Relaxed point defects in SiLi2MgTe2Se2 (P1)

Each is one defect in a periodic cell, named by the atoms that it adds and removes. Nearby atoms may have rearranged, and its site needn't be the most stable one. Unless it was free, the lattice is the bulk crystal's, which may come from another functional.

One interstitial Li atom (Li25Mg12Se24Si12Te24, charge +1), relaxed in r2SCAN+rVV10:
97
Lattice="-6.2253 -5.9577 11.2805 -9.258 9.2814 5.8546 -6.0821 -6.3102 -11.3873" pbc="T T T"
Te -7.788 -4.577 -7.103
Se -10.529 -1.731 -6.921
Si -9.256 -3.149 -5.659
Si -3.103 -3.134 -5.683
Li -12.062 -0.067 -5.629
Se -10.556 -4.502 -4.351
Se -10.615 1.661 -4.312
Te -13.844 -1.751 -4.181
Te -7.678 -1.79 -4.242
Mg -9.101 0.164 -2.964
Mg -9.113 -6.013 -2.866
Li -12.171 -3.368 -2.799
Li -6.016 -3.373 -2.83
Mg -15.278 0.137 -2.74
Li -12.187 2.794 -2.704
Te -10.9 -7.562 -1.446
Te -10.875 -1.387 -1.373
Te -4.716 -1.446 -1.411
Se -13.649 -4.706 -1.286
Se -7.483 -4.738 -1.336
Se -13.657 1.427 -1.192
Se -7.528 1.375 -1.213
Si -12.367 -6.112 -0.014
Si -6.211 -6.131 -0.036
Li -8.98 -3.171 0.027
Li -15.172 -3.065 0.034
Si -6.124 0.003 0.049
Si -0.062 0.03 0.01
Si -12.416 0.022 0.09
Li -9.129 0.005 0.119
Li -15.166 3.089 0.14
Li -9.004 3.197 0.127
Se -13.677 -7.47 1.279
Se -1.374 -1.336 1.299
Te -10.823 -4.741 1.421
Se -13.686 -1.377 1.354
Se -7.484 -1.362 1.361
Se -7.506 4.8 1.445
Te -16.965 -4.736 1.455
Te -16.96 1.39 1.535
Te -4.638 1.407 1.475
Se -13.672 4.769 1.457
Te -10.866 1.378 1.58
Mg -12.226 -8.965 2.77
Li -15.289 -6.331 2.841
Li -9.139 -6.341 2.809
Mg -12.229 -2.858 2.879
Mg -6.049 -2.91 2.908
Mg -18.373 -2.834 2.897
Li -15.28 -0.193 2.921
Li -2.972 -0.212 2.877
Mg -6.061 3.31 2.933
Mg -12.253 3.359 3.038
Li -9.123 5.942 3
Li -9.106 -0.234 3.062
Se -10.614 -7.697 4.32
Te -14.027 -4.406 4.283
Te -7.888 -4.42 4.262
Se -10.647 -1.579 4.447
Se -4.464 -1.555 4.378
Se -16.763 -1.535 4.425
Te -13.988 1.706 4.386
Te -7.835 1.74 4.351
Se -10.578 4.582 4.518
Li -12.101 -6.021 5.638
Si -9.34 -2.97 5.716
Si -3.171 -2.957 5.653
Si -15.491 -2.935 5.701
Li -5.952 0.096 5.736
Li -18.265 0.103 5.783
Li -12.112 0.095 5.794
Si -9.312 3.171 5.8
Li -12.082 6.224 5.86
Se -4.487 -4.319 6.933
Se -10.646 -4.344 7.002
Te -7.787 -1.594 7.122
Se -16.785 1.795 7.103
Se -10.62 1.804 7.08
Te -20.084 -1.587 7.184
Te -13.951 -1.601 7.167
Te -13.924 4.54 7.229
Mg -9.146 -5.816 8.462
Li -6.091 -3.18 8.508
Li -12.259 -3.175 8.552
Mg -15.33 0.316 8.609
Mg -9.177 0.305 8.578
Li -12.242 2.949 8.637
Se -7.574 -4.529 10.016
Te -17.123 -1.258 10.011
Te -10.975 -1.256 9.983
Se -13.723 1.597 10.145
Te -10.971 4.881 10.058
Li -9.05 -2.851 11.335
Si -12.429 0.207 11.418
Li -15.217 3.253 11.483
Te -17.031 1.547 12.875
Te -14.085 1.919 15.689

Li in place of one Mg atom (Li25Mg11Se24Si12Te24, charge -1), relaxed in r2SCAN+rVV10:
96
Lattice="-6.2253 -5.9577 11.2805 -9.258 9.2814 5.8546 -6.0821 -6.3102 -11.3873" pbc="T T T"
Te -7.768 -4.501 -7.168
Se -10.557 -1.734 -6.924
Si -9.25 -3.175 -5.691
Li -12.038 -0.071 -5.596
Se -10.58 -4.513 -4.37
Se -4.409 -4.489 -4.397
Se -10.571 1.635 -4.269
Te -13.869 -1.767 -4.196
Te -7.732 -1.782 -4.231
Mg -9.136 -6.005 -2.877
Li -12.175 -3.355 -2.809
Li -6.037 -3.355 -2.843
Mg -9.117 0.125 -2.792
Mg -15.269 0.154 -2.754
Li -12.206 2.811 -2.737
Te -10.912 -7.555 -1.454
Te -10.914 -1.42 -1.365
Te -4.753 -1.426 -1.407
Se -13.659 -4.701 -1.315
Se -7.512 -4.724 -1.333
Se -13.656 1.424 -1.206
Se -7.51 1.412 -1.243
Si -12.413 -6.13 -0.007
Si -6.238 -6.124 -0.047
Li -15.152 -3.062 0.042
Li -9.016 -3.058 0.006
Si -6.216 0.019 0.038
Si -0.04 0.031 0.026
Si -12.385 0.02 0.076
Li -9.006 3.082 0.094
Li -15.172 3.167 0.06
Se -7.545 -7.489 1.242
Se -13.657 -7.487 1.278
Se -7.533 -1.352 1.326
Te -16.976 -4.753 1.445
Te -10.836 -4.736 1.389
Se -13.691 -1.35 1.374
Se -7.519 4.774 1.416
Te -16.959 1.407 1.508
Te -10.832 1.385 1.506
Te -4.662 1.379 1.466
Li -12.222 -8.903 2.763
Li -15.274 -6.38 2.82
Li -9.183 -6.35 2.817
Mg -6.08 -2.84 2.828
Mg -18.386 -2.859 2.906
Mg -12.234 -2.867 2.853
Li -15.313 -0.198 2.932
Li -9.148 -0.208 2.894
Li -2.945 -0.174 2.885
Mg -12.237 3.297 2.942
Mg -6.054 3.292 2.916
Li -9.123 5.929 2.991
Te -7.864 -4.411 4.234
Se -10.624 -7.722 4.306
Te -14.027 -4.417 4.273
Te -7.86 1.726 4.32
Se -16.786 -1.561 4.446
Se -10.625 -1.576 4.398
Se -4.457 -1.562 4.353
Te -14.016 1.722 4.365
Se -10.615 4.562 4.487
Si -9.342 -9.053 5.577
Li -12.096 -6.094 5.634
Si -3.169 -2.954 5.638
Si -15.49 -2.964 5.71
Si -9.333 -2.971 5.679
Li -12.118 0.094 5.735
Li -5.956 0.097 5.7
Li -18.338 0.057 5.83
Si -9.329 3.166 5.767
Li -12.113 6.23 5.824
Se -10.641 -4.343 6.964
Te -13.94 -1.591 7.139
Te -7.787 -1.595 7.101
Se -10.637 1.793 7.056
Se -10.645 7.923 7.132
Te -20.164 -1.575 7.235
Te -13.943 4.534 7.23
Mg -9.169 -5.831 8.46
Li -12.252 -3.186 8.529
Li -6.094 -3.179 8.508
Mg -15.356 0.296 8.6
Mg -9.18 0.307 8.565
Li -12.246 2.95 8.621
Se -7.571 -4.555 9.997
Te -17.122 -1.262 10.023
Te -10.967 -1.263 9.968
Te -10.961 4.88 10.049
Se -13.723 1.583 10.123
Li -9.006 -2.866 11.37
Si -12.436 0.185 11.405
Li -15.218 3.249 11.475
Se -13.737 4.961 12.786
Te -17.022 1.554 12.885
Te -14.074 1.889 15.703
